Relaxed structures from a DFT study of these cases:
- In on Si's site with added H near the interface of HfO2/SiO2 on Si0.75Ge0.25(001) strained to Si
- In on Si's site near the interface of HfO2/SiO2 on Si0.75Ge0.25(001) strained to Si

They can include metastable forms and reference structures, such as a clean host or a free molecule. Learned potentials proposed many of the starting structures, and made any amorphous part.

A periodic cell (Ge22H5Hf33InO130Si99), relaxed in r2SCAN:
290
Lattice="10.8885 0 0 0 10.8885 0 1.0626 -0.3853 38.1647" pbc="T T T"
O 2.85 2.773 0.069
O 8.318 8.142 0.119
Si 4.056 3.872 0.21
Si 9.483 9.278 0.19
Si 1.603 1.756 0.319
Si 2.008 7.065 0.283
Si 4.081 9.394 0.264
Si 7.214 6.986 0.394
Si 7.516 1.808 0.471
Si 9.157 3.578 0.471
Ge 2.839 0.062 1.526
Si 0.254 8.146 1.482
Si 8.525 0.059 1.623
Si 5.689 2.78 1.581
Si 3.079 5.514 1.626
Ge 5.597 8.188 1.619
Ge 8.316 5.394 1.72
Ge 0.077 2.762 1.756
Si 4.312 1.385 2.913
Si 9.822 6.798 2.944
Ge 1.568 4.22 2.984
Si 1.529 9.527 2.951
Ge 7.03 9.622 2.954
Si 6.923 4.089 3.109
Si 4.343 6.812 3.096
Si 9.776 1.299 3.162
Ge 2.952 2.745 4.331
Ge 8.416 8.167 4.328
Si 5.625 0.054 4.353
Si 8.351 2.719 4.408
Si 0.213 5.519 4.421
Si 2.917 8.205 4.354
Si 0.27 -0.042 4.45
Si 5.658 5.466 4.486
Si 6.989 1.372 5.741
Si 1.576 6.861 5.75
Si 4.29 9.564 5.738
Si 1.609 1.376 5.767
Si 4.266 4.112 5.772
Si 9.736 4.106 5.753
Si 7.051 6.822 5.782
Si 9.756 9.522 5.76
Ge 8.375 0.007 7.123
Si 2.969 0.051 7.145
Si 0.233 2.747 7.105
Ge 5.622 2.722 7.128
Si 5.657 8.183 7.099
Ge 2.916 5.488 7.156
Si 8.416 5.485 7.15
Ge 11.079 8.155 7.169
Si 9.799 1.375 8.479
Si 1.536 4.106 8.526
Ge 7.003 4.136 8.518
Si 4.33 6.848 8.519
Si 7.024 9.48 8.493
Ge 1.582 9.579 8.54
Si 4.295 1.378 8.563
Si 9.729 6.802 8.595
Si 5.677 -0.061 9.828
Si 11.058 0.015 9.922
Ge 8.441 2.734 9.865
Si 2.934 2.8 9.877
Si 5.644 5.507 9.916
Si 11.099 5.457 9.95
Si 8.367 8.186 9.945
Ge 2.965 8.183 9.959
Si 7.164 1.177 11.127
Si 1.573 1.407 11.158
Si 9.718 4.12 11.301
Si 4.211 4.239 11.255
Si 6.993 6.838 11.301
Si 1.505 6.871 11.344
Si 4.383 9.562 11.299
Si 9.688 9.566 11.369
H 6.146 2.131 11.658
Ge 2.967 0.096 12.538
Ge 11.069 2.667 12.568
Ge 8.378 5.518 12.711
Si 2.929 5.592 12.664
Si 11.064 8.224 12.741
Si 8.317 0.006 12.803
Ge 5.684 8.189 12.766
In 5.389 3.039 13.181
Ge 1.61 4.073 13.885
Si 1.648 9.613 13.915
Si 9.744 1.341 14.073
Si 9.755 6.852 14.143
Si 4.236 6.876 14.182
Si 4.153 1.167 14.292
Si 7.184 4.294 14.375
Ge 7.027 9.553 14.353
Si 0.491 0.176 15.338
Si 2.542 2.456 15.317
Si 11.009 5.229 15.277
Si 8.826 3.014 15.422
Si 3.232 8.692 15.382
Si 5.888 5.872 15.537
Si 5.035 10.291 15.524
Si 8.264 7.912 15.673
O 1.341 1.481 15.855
O 10.006 4.063 15.916
O 6.945 7.018 16.028
H 0.911 5.876 16.348
O 3.019 3.314 16.612
O 8.257 2.2 16.722
O 11.168 10.193 16.719
O 2.435 8.573 16.846
O 5.114 5.451 16.91
H 5.3 10.668 16.941
O 8.948 8.135 17.153
Si 1.27 9.339 17.703
O 6.489 3.566 18.031
Si 7.873 2.736 18.201
Si 2.592 3.394 18.167
O 10.036 5.929 18.162
O 1.076 3.999 18.302
Si 5.326 4.663 18.295
Si 9.794 7.516 18.399
O 11.227 8.261 18.468
O 9.221 3.5 18.723
O 2.695 1.916 18.787
O 3.843 4.224 18.815
Si 10.504 4.521 18.842
O 1.992 10.275 18.81
O 7.435 1.527 19.155
O 5.969 5.572 19.47
Si 2.072 0.747 19.691
O 8.986 7.73 19.818
O 0.562 1.249 20.047
O 6.659 10.078 20.151
Si 7.524 0.552 20.427
O 10.722 4.798 20.411
O 9.12 0.257 20.605
O 2.921 0.548 21.047
Si 6.387 5.186 20.988
Si 10.388 1.026 21.218
O 7.827 4.527 21.27
Si 9.187 7.989 21.409
Hf 5.993 8.8 21.478
O 5.279 4.152 21.604
O 6.379 6.66 21.688
O 7.072 1.211 21.822
O 3.244 5.749 21.828
O 10.359 8.953 21.757
Hf 9.714 4.462 22.006
O 4.144 8.223 22.049
O 10.037 2.417 22.055
O 7.847 8.574 22.233
O 2.848 3.13 22.328
O 9.317 6.583 22.267
O 1.544 7.692 22.314
Si 3.881 4.356 22.356
O 11.039 0.276 22.502
Si 3.007 7.177 22.535
O 5.383 10.273 22.743
Hf 3.146 1.023 22.954
O 11.29 4.809 23.318
Hf 0.689 9.228 23.292
Hf 7.575 6.633 23.51
O 2.58 9.946 23.459
Hf 6.574 0.841 23.706
O 4.899 1.951 23.751
O 1.588 1.804 23.9
O 3.833 4.591 24.014
O 6.465 5 23.983
Hf 10.432 1.531 24.121
O 8.856 4.859 24.124
O 8.407 1.977 24.169
O 3.339 7.198 24.21
O 5.872 7.608 24.215
Hf 1.841 3.819 24.341
Hf 4.433 9.184 24.293
O 11.459 7.821 24.825
Hf 10.426 6.028 24.901
O 10.629 10.593 24.896
O 8.727 7.45 24.959
Hf 5.033 5.912 25.148
O 6.216 10.137 25.057
O 3.713 0.327 25.221
Hf 7.499 3.599 25.175
O 10.996 3.062 25.422
O 1.375 5.471 25.636
O 6.579 1.661 25.712
Hf 4.538 2.19 25.885
O 2.713 3.001 26.064
O 5.583 4.001 26.093
Hf 2.152 7.308 26.173
O 3.711 8.762 26.195
O 6.697 6.259 26.484
O 3.755 6.013 26.671
O 8.597 9.761 26.689
O 9.785 5.985 26.774
Hf 6.812 -0.257 26.922
O 1.45 0.764 27.008
Hf 8.292 7.577 26.951
O 1.275 9.109 27.03
Hf 10.516 10.409 26.951
O 7.992 3.746 27.067
Hf 3.014 10.464 27.066
O 9.919 1.442 27.193
Hf 0.934 2.703 27.319
O 4.688 0.877 27.514
O 6.489 8.801 27.716
Hf 6.505 4.903 28.052
O 1.941 6.893 28.234
O 9.967 7.935 28.185
O 7.263 1.12 28.354
O 10.385 3.901 28.362
Hf 8.872 2.484 28.537
O 2.235 3.78 28.48
O 4.899 3.654 28.612
Hf 3.373 5.46 28.653
O 8.017 6.16 28.711
Hf 9.949 5.842 28.912
O 5.219 6.374 29.008
O 2.764 9.71 29.027
O 10.614 10.323 29.034
Hf 0.828 8.5 29.137
Hf 5.593 1.868 29.361
O 0.92 1.854 29.504
Hf 5.76 8.313 29.547
O 7.293 3.457 29.561
O 5.406 10.469 29.816
O 3.725 1.493 30.053
O 11.065 6.923 30.273
O 9.274 1.871 30.432
Hf 2.352 2.955 30.357
O 2.902 5.098 30.54
O 7.378 8.188 30.522
Hf 10.895 0.478 30.742
Hf 3.603 10.349 30.677
O 9.53 4.656 30.89
O 4.395 8.454 31.044
O 0.913 9.349 31.045
O 5.845 2.492 31.392
Hf 7.923 3.231 31.55
O 1.942 0.843 31.757
O 1.047 3.675 31.806
Si 10.569 4.491 32.108
Si 7.704 8.39 32.091
O 3.493 3.364 32.229
O 7.066 4.918 32.221
Hf 11.157 7.854 32.295
O 9.873 0.08 32.431
O 2.384 7.198 32.414
O 9.164 7.83 32.36
O 7.453 9.939 32.458
Hf 2.504 5.169 32.613
Si 4.826 2.586 32.666
O 7.796 1.692 32.782
O 11.225 5.798 32.779
O 6.49 7.578 32.906
O 3.206 9.823 32.854
O 4.258 1.101 33.037
Si 8.398 0.232 33.071
Si 2.743 0.461 33.144
O 4.716 5.928 33.092
Hf 4.046 7.936 33.113
O 9.744 3.572 33.203
Si 6.365 5.925 33.237
O 5.438 3.307 33.995
O 11.194 8.711 34.084
O 1.919 0.767 34.461
O 2.429 5.174 34.575
O 7.178 5.825 34.65
O 8.251 0.046 34.694
Si 9.969 3.42 34.865
O 3.407 7.59 34.969
O 11.498 2.873 35.198
O 8.778 2.491 35.404
O 9.63 4.9 35.407
O 9.253 7.457 35.387
O 3.48 2.534 35.471
Si 5.107 2.788 35.522
Si 10.752 8.126 35.513
Si 1.948 1.954 35.576
Si 8.483 6.048 35.604
Si 2.43 6.428 35.593
Si 7.796 1.223 35.702
O 6.184 1.553 35.662
O 11.811 6.96 35.876
O 5.443 3.789 36.767
O 10.813 9.205 36.757
O 1.854 1.267 37.04
O 2.842 5.854 37.061
O 7.871 5.974 37.107
O 8.127 0.754 37.203
H 5.799 9.58 37.223
H 10.724 3.632 37.322
O 4.03 7.91 37.954

A periodic cell (Ge22H5Hf33InO130Si99), relaxed in r2SCAN:
290
Lattice="10.8885 0 0 0 10.8885 0 1.0626 -0.3853 38.1647" pbc="T T T"
O 2.835 2.779 0.068
O 8.305 8.147 0.118
Si 4.041 3.877 0.21
Si 9.471 9.282 0.19
Si 1.59 1.76 0.32
Si 1.995 7.069 0.286
Si 4.067 9.399 0.267
Si 7.201 6.991 0.394
Si 7.502 1.813 0.475
Si 9.142 3.583 0.474
Ge 2.825 0.068 1.528
Si 0.24 8.151 1.484
Si 8.513 0.063 1.623
Si 5.673 2.789 1.583
Si 3.067 5.518 1.627
Ge 5.585 8.193 1.619
Ge 8.302 5.401 1.722
Ge 0.064 2.766 1.756
Si 4.296 1.394 2.915
Si 9.807 6.804 2.946
Ge 1.555 4.224 2.984
Si 1.514 9.533 2.953
Ge 7.018 9.627 2.955
Si 6.905 4.1 3.111
Si 4.331 6.818 3.097
Si 9.762 1.303 3.162
Si 5.614 0.064 4.349
Ge 2.934 2.749 4.337
Ge 8.404 8.174 4.333
Si 8.331 2.723 4.402
Si 0.2 5.523 4.418
Si 2.905 8.212 4.351
Si 0.254 -0.037 4.455
Si 5.646 5.48 4.494
Si 6.978 1.376 5.744
Si 9.717 4.109 5.741
Si 1.561 6.869 5.743
Si 4.281 9.574 5.73
Si 1.591 1.378 5.775
Si 4.254 4.118 5.771
Si 7.04 6.836 5.795
Si 9.74 9.53 5.768
Ge 8.36 0.015 7.135
Si 2.962 0.051 7.144
Ge 5.609 2.728 7.128
Si 11.077 2.738 7.101
Ge 2.901 5.497 7.147
Si 8.411 5.485 7.149
Si 5.659 8.224 7.106
Ge 11.068 8.159 7.169
Si 9.758 1.386 8.51
Si 1.485 4.121 8.49
Ge 7.008 4.125 8.515
Si 4.312 6.886 8.49
Si 7 9.529 8.535
Ge 1.572 9.583 8.539
Si 4.29 1.374 8.563
Si 9.715 6.808 8.594
Si 2.865 2.783 9.808
Si 5.683 0.009 9.904
Si 11.048 0.012 9.922
Ge 8.383 2.715 9.925
Si 5.662 5.559 9.85
Si 8.359 8.194 9.944
Si 11.084 5.458 9.951
Ge 2.961 8.193 9.962
Si 4.127 4.314 11.079
Si 1.561 1.401 11.164
Si 7.093 1.25 11.292
Si 9.706 4.115 11.298
Si 1.546 6.825 11.341
Si 6.991 6.841 11.304
Si 4.379 9.57 11.303
Si 9.737 9.51 11.367
H 5.003 3.34 11.792
Ge 2.962 0.094 12.547
Ge 11.054 2.66 12.57
Si 2.965 5.545 12.69
Ge 8.372 5.508 12.712
Si 11.104 8.172 12.739
Si 8.374 -0.052 12.761
Ge 5.682 8.192 12.767
In 5.979 2.439 13.219
Ge 1.609 4.051 13.882
Si 1.643 9.602 13.917
Si 9.739 1.322 14.076
Si 9.757 6.838 14.144
Si 4.245 6.869 14.184
Si 4.147 1.155 14.312
Ge 7.042 9.546 14.348
Si 7.18 4.288 14.381
Si 0.495 0.175 15.341
Si 2.558 2.468 15.325
Si 11.024 5.225 15.278
Si 8.845 3.026 15.426
Si 3.221 8.672 15.383
Si 5.871 5.848 15.54
Si 5.027 10.259 15.522
Si 8.259 7.896 15.67
O 1.375 1.464 15.849
O 10.047 4.043 15.929
O 6.959 6.972 16.015
H 0.931 5.88 16.341
O 3.015 3.329 16.622
O 8.263 2.21 16.722
O 11.168 10.197 16.725
O 2.423 8.559 16.848
O 5.101 5.446 16.919
H 5.298 10.627 16.942
O 8.936 8.127 17.154
Si 1.266 9.335 17.706
O 6.488 3.567 18.034
Si 7.873 2.738 18.203
Si 2.589 3.394 18.178
O 10.034 5.928 18.158
O 1.076 4 18.317
Si 5.323 4.658 18.303
Si 9.785 7.513 18.399
O 11.216 8.262 18.471
O 9.219 3.502 18.731
O 2.69 1.909 18.782
O 3.844 4.215 18.831
Si 10.502 4.524 18.848
O 1.993 10.267 18.813
O 7.434 1.524 19.151
O 5.967 5.572 19.475
Si 2.069 0.742 19.691
O 8.979 7.724 19.82
O 0.558 1.242 20.045
O 6.654 10.078 20.151
Si 7.52 0.552 20.427
O 10.715 4.808 20.415
O 9.114 0.256 20.608
O 2.918 0.548 21.048
Si 6.382 5.186 20.993
Si 10.384 1.025 21.218
O 7.822 4.527 21.275
Si 9.182 7.988 21.41
Hf 5.989 8.801 21.479
O 5.275 4.152 21.608
O 6.374 6.661 21.692
O 7.064 1.213 21.82
O 3.24 5.75 21.83
O 10.355 8.952 21.756
Hf 9.709 4.463 22.01
O 10.035 2.417 22.053
O 4.14 8.223 22.052
O 7.842 8.575 22.234
O 2.842 3.131 22.329
O 9.312 6.583 22.272
O 1.54 7.692 22.316
Si 3.876 4.356 22.358
O 11.035 0.276 22.503
Si 3.003 7.178 22.536
O 5.379 10.274 22.744
Hf 3.14 1.023 22.955
O 11.285 4.81 23.321
Hf 0.683 9.227 23.292
Hf 7.569 6.634 23.513
O 2.574 9.946 23.46
Hf 6.569 0.843 23.705
O 4.893 1.951 23.751
O 1.583 1.805 23.901
O 3.827 4.59 24.016
O 6.459 5.001 23.986
Hf 10.427 1.532 24.121
O 8.851 4.86 24.127
O 8.402 1.978 24.168
O 3.334 7.198 24.212
O 5.867 7.609 24.218
Hf 1.836 3.819 24.343
Hf 4.428 9.185 24.294
O 11.454 7.822 24.826
Hf 10.42 6.029 24.903
O 10.622 10.594 24.897
O 8.721 7.451 24.962
Hf 5.027 5.913 25.15
O 6.211 10.138 25.057
O 3.707 0.328 25.222
Hf 7.493 3.599 25.177
O 10.99 3.062 25.423
O 1.369 5.471 25.638
O 6.574 1.662 25.712
Hf 4.532 2.19 25.885
O 2.707 3.001 26.066
O 5.577 4.002 26.095
Hf 2.146 7.308 26.175
O 3.705 8.764 26.196
O 6.69 6.26 26.487
O 3.749 6.014 26.673
O 8.59 9.761 26.69
O 9.779 5.985 26.777
Hf 6.806 -0.256 26.922
O 1.443 0.765 27.01
Hf 8.285 7.578 26.953
O 1.268 9.109 27.032
Hf 10.509 10.41 26.952
O 7.986 3.747 27.07
Hf 3.008 10.465 27.067
O 9.912 1.442 27.195
Hf 0.926 2.704 27.32
O 4.681 0.878 27.515
O 6.481 8.803 27.718
Hf 6.498 4.904 28.054
O 1.935 6.894 28.236
O 9.96 7.935 28.186
O 7.255 1.121 28.355
O 10.378 3.901 28.364
Hf 8.865 2.484 28.538
O 2.228 3.78 28.481
O 4.891 3.656 28.614
Hf 3.367 5.459 28.655
O 8.01 6.161 28.713
Hf 9.942 5.842 28.914
O 5.212 6.375 29.01
O 2.757 9.711 29.028
O 10.607 10.324 29.035
Hf 0.821 8.5 29.139
Hf 5.586 1.869 29.362
O 0.911 1.854 29.506
Hf 5.751 8.314 29.548
O 7.286 3.457 29.563
O 5.398 10.471 29.819
O 3.716 1.494 30.054
O 11.058 6.923 30.275
O 9.266 1.871 30.434
Hf 2.343 2.955 30.359
O 2.893 5.099 30.542
O 7.369 8.19 30.523
Hf 10.886 0.478 30.744
Hf 3.595 10.35 30.679
O 9.522 4.657 30.891
O 4.387 8.456 31.045
O 0.904 9.349 31.047
O 5.836 2.493 31.393
Hf 7.914 3.231 31.552
O 1.933 0.844 31.758
O 1.037 3.675 31.808
Si 10.559 4.491 32.109
Si 7.695 8.39 32.093
O 3.483 3.364 32.23
O 7.056 4.918 32.221
Hf 11.148 7.854 32.297
O 9.864 0.08 32.434
O 2.375 7.198 32.415
O 9.155 7.828 32.361
O 7.445 9.938 32.462
Hf 2.495 5.17 32.615
Si 4.816 2.586 32.667
O 7.787 1.692 32.784
O 11.216 5.799 32.781
O 6.481 7.578 32.907
O 3.196 9.823 32.856
O 4.248 1.101 33.038
Si 8.389 0.232 33.074
Si 2.734 0.461 33.145
O 4.705 5.928 33.093
Hf 4.037 7.937 33.114
O 9.733 3.573 33.204
Si 6.355 5.924 33.238
O 5.428 3.308 33.996
O 11.184 8.712 34.084
O 1.908 0.768 34.461
O 2.419 5.176 34.577
O 8.24 0.048 34.697
O 7.168 5.825 34.65
Si 9.957 3.422 34.866
O 3.396 7.591 34.97
O 11.486 2.874 35.198
O 8.766 2.494 35.406
O 9.62 4.902 35.407
O 9.242 7.459 35.387
O 3.469 2.535 35.471
Si 5.096 2.79 35.523
Si 10.741 8.128 35.513
Si 1.936 1.955 35.576
Si 8.472 6.049 35.605
Si 2.419 6.43 35.595
Si 7.784 1.226 35.704
O 6.172 1.555 35.664
O 11.801 6.962 35.878
O 5.43 3.793 36.766
O 10.802 9.208 36.757
O 1.841 1.269 37.04
O 2.831 5.857 37.063
O 7.859 5.976 37.107
O 8.113 0.759 37.206
H 5.783 9.586 37.225
H 10.707 3.638 37.324
O 4.016 7.915 37.957

A periodic cell (Ge22H5Hf33InO130Si99, charge +1, net moment 1 μB), relaxed in r2SCAN:
290
Lattice="10.8885 0 0 0 10.8885 0 1.0626 -0.3853 38.1647" pbc="T T T"
O 2.835 2.787 0.091
O 8.308 8.153 0.14
Si 4.043 3.883 0.197
Si 9.474 9.288 0.176
Si 1.588 1.767 0.309
Si 1.998 7.072 0.269
Si 4.072 9.407 0.255
Si 7.205 6.993 0.382
Si 7.503 1.817 0.459
Si 9.146 3.59 0.461
Ge 2.827 0.073 1.527
Si 0.245 8.156 1.478
Si 8.515 0.071 1.618
Si 5.677 2.796 1.579
Si 3.068 5.525 1.625
Ge 5.587 8.198 1.617
Ge 8.305 5.401 1.722
Ge 0.061 2.772 1.758
Si 4.298 1.4 2.903
Si 9.811 6.809 2.932
Si 1.514 9.538 2.946
Ge 7.021 9.634 2.944
Ge 1.557 4.231 2.973
Si 6.906 4.104 3.108
Si 4.33 6.825 3.09
Si 9.76 1.309 3.159
Si 5.614 0.07 4.35
Ge 2.935 2.753 4.34
Ge 8.406 8.178 4.333
Si 8.331 2.729 4.405
Si 0.196 5.525 4.419
Si 2.904 8.219 4.35
Si 0.255 -0.032 4.453
Si 5.646 5.486 4.492
Si 6.978 1.38 5.74
Si 9.717 4.112 5.741
Si 1.561 6.871 5.736
Si 4.28 9.58 5.725
Si 1.591 1.382 5.772
Si 4.256 4.123 5.767
Si 7.041 6.84 5.79
Si 9.742 9.533 5.762
Ge 8.358 0.015 7.141
Si 2.962 0.053 7.146
Ge 5.609 2.731 7.135
Si 11.077 2.742 7.106
Si 5.659 8.23 7.105
Ge 2.898 5.498 7.153
Si 8.41 5.489 7.152
Ge 11.066 8.162 7.174
Si 9.758 1.385 8.507
Si 1.487 4.121 8.494
Ge 7.008 4.129 8.515
Si 4.311 6.891 8.482
Si 7.001 9.527 8.535
Ge 1.572 9.585 8.537
Si 4.29 1.374 8.564
Si 9.715 6.809 8.594
Si 2.867 2.781 9.817
Si 5.681 0.007 9.911
Si 11.046 0.013 9.931
Ge 8.38 2.714 9.938
Si 5.658 5.567 9.854
Si 11.083 5.457 9.957
Ge 2.959 8.193 9.969
Si 8.359 8.193 9.951
Si 4.131 4.313 11.082
Si 1.562 1.399 11.168
Si 7.094 1.243 11.295
Si 9.706 4.115 11.302
Si 1.546 6.823 11.342
Si 6.991 6.84 11.307
Si 4.379 9.565 11.306
Si 9.733 9.511 11.37
H 5.049 3.355 11.769
Ge 2.955 0.086 12.56
Ge 11.053 2.656 12.582
Si 2.966 5.541 12.7
Ge 8.368 5.504 12.727
Si 11.1 8.167 12.747
Si 8.369 -0.055 12.78
Ge 5.683 8.191 12.78
In 5.976 2.436 13.232
Ge 1.605 4.051 13.886
Si 1.64 9.59 13.924
Si 9.741 1.317 14.084
Si 9.757 6.835 14.149
Si 4.245 6.868 14.19
Si 4.146 1.146 14.316
Si 7.18 4.279 14.393
Ge 7.039 9.541 14.361
Si 2.557 2.469 15.336
Si 11.025 5.224 15.294
Si 0.495 0.164 15.355
Si 8.846 3.016 15.444
Si 3.217 8.666 15.399
Si 5.023 10.257 15.538
Si 5.866 5.841 15.556
Si 8.263 7.889 15.687
O 1.379 1.453 15.841
O 10.05 4.036 15.924
O 6.963 6.962 16.011
H 0.936 5.88 16.35
O 3.009 3.333 16.624
O 8.265 2.196 16.729
O 11.169 10.185 16.729
O 5.088 5.449 16.926
O 2.419 8.55 16.853
H 5.302 10.628 16.953
O 8.94 8.122 17.159
Si 1.264 9.326 17.723
O 6.493 3.574 18.003
Si 7.868 2.735 18.211
Si 2.586 3.389 18.189
O 10.032 5.919 18.151
O 1.074 3.998 18.314
Si 5.323 4.653 18.311
Si 9.784 7.501 18.413
O 11.215 8.25 18.474
O 9.22 3.495 18.724
O 2.686 1.898 18.77
O 3.846 4.204 18.833
O 1.995 10.263 18.816
Si 10.5 4.52 18.858
O 7.41 1.531 19.157
O 5.973 5.564 19.474
Si 2.07 0.739 19.7
O 8.972 7.715 19.821
O 0.56 1.24 20.044
O 6.652 10.074 20.147
Si 7.515 0.548 20.428
O 10.713 4.81 20.418
O 9.114 0.262 20.583
O 2.924 0.546 21.047
Si 6.385 5.185 20.999
Si 10.379 1.024 21.214
O 7.824 4.521 21.267
Si 9.18 7.987 21.414
Hf 5.987 8.803 21.486
O 5.275 4.151 21.606
O 6.379 6.662 21.688
O 10.359 8.95 21.739
O 7.07 1.204 21.824
O 3.24 5.747 21.826
O 10.032 2.417 22.047
Hf 9.705 4.46 22.019
O 4.138 8.22 22.041
O 7.844 8.579 22.236
O 2.845 3.127 22.326
O 9.309 6.583 22.272
O 1.539 7.69 22.31
Si 3.876 4.355 22.358
O 11.021 0.272 22.5
Si 3.002 7.175 22.532
O 5.372 10.277 22.745
Hf 3.144 1.022 22.961
O 11.285 4.81 23.319
Hf 0.682 9.224 23.286
Hf 7.568 6.639 23.517
O 2.57 9.944 23.456
Hf 6.569 0.841 23.711
O 4.896 1.954 23.754
O 1.58 1.802 23.895
O 3.826 4.59 24.015
O 6.459 5.003 23.983
Hf 10.424 1.528 24.121
O 8.85 4.859 24.123
O 8.4 1.98 24.166
O 3.334 7.198 24.207
O 5.864 7.612 24.212
Hf 1.835 3.817 24.341
Hf 4.423 9.185 24.295
O 11.454 7.819 24.821
Hf 10.42 6.027 24.903
O 10.622 10.591 24.895
O 8.724 7.452 24.962
Hf 5.025 5.914 25.146
O 6.207 10.137 25.058
O 3.704 0.328 25.216
Hf 7.492 3.599 25.175
O 10.989 3.062 25.42
O 1.369 5.47 25.637
O 6.574 1.661 25.714
Hf 4.532 2.193 25.886
O 2.706 2.999 26.064
O 5.576 4.002 26.092
Hf 2.144 7.308 26.172
O 3.703 8.763 26.195
O 6.69 6.259 26.482
O 3.748 6.015 26.671
O 8.588 9.761 26.689
O 9.778 5.983 26.776
Hf 6.804 -0.258 26.923
Hf 10.507 10.41 26.948
O 1.44 0.765 27.009
Hf 8.284 7.579 26.952
O 1.265 9.109 27.028
O 7.984 3.746 27.068
Hf 3.005 10.466 27.063
O 9.91 1.443 27.191
Hf 0.924 2.704 27.316
O 4.678 0.877 27.513
O 6.483 8.798 27.716
Hf 6.496 4.905 28.051
O 1.93 6.892 28.233
O 9.959 7.934 28.185
O 7.253 1.118 28.356
O 10.376 3.9 28.364
Hf 8.862 2.483 28.534
O 2.226 3.778 28.48
O 4.889 3.653 28.61
Hf 3.364 5.46 28.65
O 8.008 6.159 28.711
Hf 9.941 5.841 28.909
O 5.209 6.373 29.009
O 2.755 9.707 29.022
O 10.605 10.323 29.033
Hf 0.82 8.501 29.133
Hf 5.583 1.868 29.357
O 0.91 1.853 29.507
Hf 5.753 8.311 29.545
O 7.282 3.456 29.561
O 5.393 10.463 29.812
O 3.716 1.491 30.058
O 11.054 6.926 30.277
O 9.261 1.87 30.434
Hf 2.343 2.953 30.355
O 2.892 5.1 30.54
O 7.371 8.191 30.522
Hf 10.884 0.478 30.739
Hf 3.591 10.346 30.671
O 9.519 4.655 30.893
O 4.386 8.452 31.045
O 0.909 9.35 31.043
O 5.838 2.488 31.393
Hf 7.913 3.229 31.544
O 1.933 0.845 31.76
O 1.039 3.676 31.807
Si 10.56 4.492 32.106
Si 7.694 8.394 32.09
O 3.484 3.366 32.229
O 7.058 4.916 32.223
Hf 11.146 7.853 32.283
O 9.865 0.079 32.434
O 2.374 7.199 32.416
O 9.154 7.835 32.369
O 7.441 9.942 32.462
Hf 2.495 5.171 32.605
Si 4.816 2.587 32.662
O 7.79 1.698 32.794
O 11.215 5.8 32.781
O 6.481 7.58 32.906
O 3.201 9.825 32.858
Si 8.39 0.234 33.069
Si 2.736 0.462 33.143
O 4.248 1.108 33.054
O 4.706 5.929 33.094
Hf 4.039 7.939 33.103
O 9.739 3.574 33.208
Si 6.355 5.927 33.232
O 5.428 3.312 33.993
O 11.194 8.709 34.081
O 1.911 0.769 34.464
O 2.415 5.174 34.575
O 7.169 5.828 34.649
O 8.243 0.047 34.697
Si 9.96 3.424 34.861
O 3.401 7.594 34.972
O 11.487 2.877 35.209
O 8.774 2.496 35.419
O 9.622 4.901 35.416
O 9.248 7.46 35.397
O 3.471 2.537 35.487
Si 5.097 2.792 35.512
Si 10.749 8.126 35.503
Si 1.938 1.959 35.568
Si 8.475 6.05 35.594
Si 2.422 6.432 35.582
Si 7.787 1.228 35.694
O 6.175 1.562 35.67
O 11.808 6.968 35.895
O 5.429 3.796 36.764
O 10.8 9.212 36.753
O 1.839 1.276 37.042
O 2.839 5.857 37.058
O 7.862 5.98 37.104
O 8.109 0.758 37.203
H 5.788 9.596 37.216
H 10.726 3.661 37.324
O 4.021 7.922 37.962
